Relaxed surfaces of YNiAl2 (Cmcm)

Miller indices refer to the conventional cell with roughly a = 4.0 Å, b = 10.1 Å, c = 6.9 Å. A slab's termination, or an adsorbate's site, needn't be the most stable one. Unless it was free, the lattice is the bulk crystal's, which may come from another functional.

A (010) slab (12 Al, 6 Ni and 6 Y atoms), relaxed in r2SCAN:
24
Lattice="4.0301 0 0 0 6.8354 0 0 0 29.5213" pbc="T T F"
Y 0 1.709 7.819
Al 2.015 3.818 8.76
Al 2.015 6.435 8.76
Ni 0 5.127 9.251
Ni 2.015 1.709 9.978
Al 0 0.373 10.574
Al 0 3.045 10.574
Y 2.015 5.127 11.602
Y 2.015 1.709 12.786
Al 0 3.793 13.853
Al 0 6.46 13.853
Ni 2.015 5.127 14.408
Ni 0 1.709 15.114
Al 2.015 0.376 15.669
Al 2.015 3.042 15.669
Y 0 5.127 16.735
Y 0 1.709 17.919
Al 2.015 3.79 18.947
Al 2.015 6.463 18.947
Ni 0 5.127 19.543
Ni 2.015 1.709 20.271
Al 0 0.4 20.761
Al 0 3.018 20.761
Y 2.015 5.127 21.702

A (170) slab (32 Al, 16 Ni and 16 Y atoms), relaxed in r2SCAN:
64
Lattice="6.8354 0 0 0 15.0155 0 0 0 26.5865" pbc="T T F"
Y 5.127 12.951 7.886
Al 0.351 10.631 8.124
Al 3.067 10.631 8.124
Ni 1.709 8.629 8.24
Al 3.852 8.151 9.08
Al 6.401 8.151 9.08
Ni 1.709 12.406 9.146
Y 5.127 1.75 9.197
Ni 5.127 10.306 9.189
Y 1.709 5.956 9.284
Al 0.402 14.518 9.391
Al 3.016 14.518 9.391
Al 3.783 11.985 10.439
Al 6.47 11.985 10.439
Ni 1.709 1.225 10.544
Y 5.127 5.557 10.456
Ni 5.127 14.1 10.541
Al 0.387 3.304 10.739
Al 3.03 3.304 10.739
Y 1.709 9.702 10.702
Al 3.782 0.798 11.788
Al 6.471 0.798 11.788
Y 5.127 9.363 11.83
Ni 5.127 2.89 11.922
Ni 1.709 5.047 11.887
Al 0.37 7.107 12.081
Al 3.048 7.107 12.081
Y 1.709 13.548 12.055
Al 3.785 4.61 13.134
Al 6.468 4.61 13.134
Y 5.127 13.159 13.155
Ni 5.127 6.697 13.282
Ni 1.709 8.829 13.304
Y 1.709 2.367 13.432
Al 0.367 10.916 13.452
Al 3.051 10.916 13.452
Y 5.127 1.978 14.531
Al 3.787 8.419 14.505
Al 6.466 8.419 14.505
Ni 5.127 10.479 14.699
Ni 1.709 12.636 14.664
Y 1.709 6.163 14.757
Al 0.365 14.728 14.799
Al 3.053 14.728 14.799
Al 3.805 12.222 15.848
Al 6.448 12.222 15.848
Y 5.127 5.824 15.885
Ni 1.709 1.426 16.046
Ni 5.127 14.301 16.042
Al 0.365 3.541 16.147
Al 3.052 3.541 16.147
Y 1.709 9.969 16.131
Al 3.819 1.008 17.196
Al 6.434 1.008 17.196
Y 5.127 9.57 17.302
Ni 5.127 3.12 17.441
Ni 1.709 5.22 17.398
Y 1.709 13.776 17.39
Al 0.434 7.375 17.507
Al 2.984 7.375 17.507
Ni 5.127 6.896 18.346
Al 3.768 4.895 18.463
Al 6.485 4.895 18.463
Y 1.709 2.575 18.701

A (041) slab (20 Al, 10 Ni and 10 Y atoms), relaxed in r2SCAN:
40
Lattice="4.0301 0 0 2.015 14.6082 0 0 0 26.3702" pbc="T T F"
Al 4.03 0.381 7.878
Al 2.015 4.166 8.209
Ni 4.03 2.796 8.29
Y 4.03 6.408 8.391
Y 4.03 10.208 8.41
Al 2.015 12.495 8.677
Ni 4.03 13.848 8.73
Al 2.015 1.662 9.051
Al 2.015 8.462 9.95
Ni 2.015 10.865 10.501
Al 4.03 12.331 10.655
Y 4.03 3.641 10.768
Y 4.03 0.055 10.9
Al 2.015 5.97 10.928
Ni 4.03 7.408 10.98
Al 4.03 9.797 11.461
Al 2.015 2.054 12.488
Ni 2.015 4.47 12.877
Al 4.03 5.919 12.927
Y 2.015 8.219 13.17
Y 2.015 11.833 13.2
Al 4.03 14.133 13.443
Ni 4.03 0.973 13.493
Al 4.03 3.389 13.883
Al 4.03 10.255 14.909
Ni 4.03 12.644 15.391
Al 2.015 14.081 15.443
Y 2.015 5.389 15.471
Y 2.015 1.802 15.603
Al 4.03 7.721 15.715
Ni 2.015 9.187 15.87
Al 2.015 11.59 16.42
Al 4.03 3.782 17.319
Ni 4.03 6.204 17.64
Al 2.015 7.557 17.693
Y 4.03 9.844 17.96
Y 4.03 13.644 17.98
Ni 2.015 2.647 18.08
Al 4.03 1.277 18.161
Al 2.015 5.063 18.492

A (130) slab (16 Al, 8 Ni and 8 Y atoms), relaxed in r2SCAN:
32
Lattice="6.8354 0 0 0 7.9404 0 0 0 24.9828" pbc="T T F"
Ni 1.709 3.008 8.029
Y 1.709 0.114 8.149
Al 0.314 4.94 8.576
Al 3.104 4.94 8.576
Al 3.841 2.241 8.685
Al 6.412 2.241 8.685
Y 5.127 7.279 9.085
Ni 5.127 4.166 9.571
Ni 1.709 6.243 10.2
Y 1.709 3.169 10.731
Al 0.372 0.198 11.127
Al 3.045 0.198 11.127
Al 3.795 5.413 11.228
Al 6.458 5.413 11.228
Y 5.127 2.408 11.694
Ni 5.127 7.303 12.113
Ni 1.709 1.361 12.869
Y 1.709 6.256 13.289
Al 0.377 3.251 13.755
Al 3.041 3.251 13.755
Al 3.79 0.526 13.856
Al 6.463 0.526 13.856
Y 5.127 5.495 14.252
Ni 5.127 2.421 14.783
Ni 1.709 4.498 15.412
Y 1.709 1.385 15.898
Al 0.423 6.423 16.298
Al 2.995 6.423 16.298
Al 3.731 3.724 16.407
Al 6.522 3.724 16.407
Y 5.127 0.61 16.833
Ni 5.127 5.656 16.954
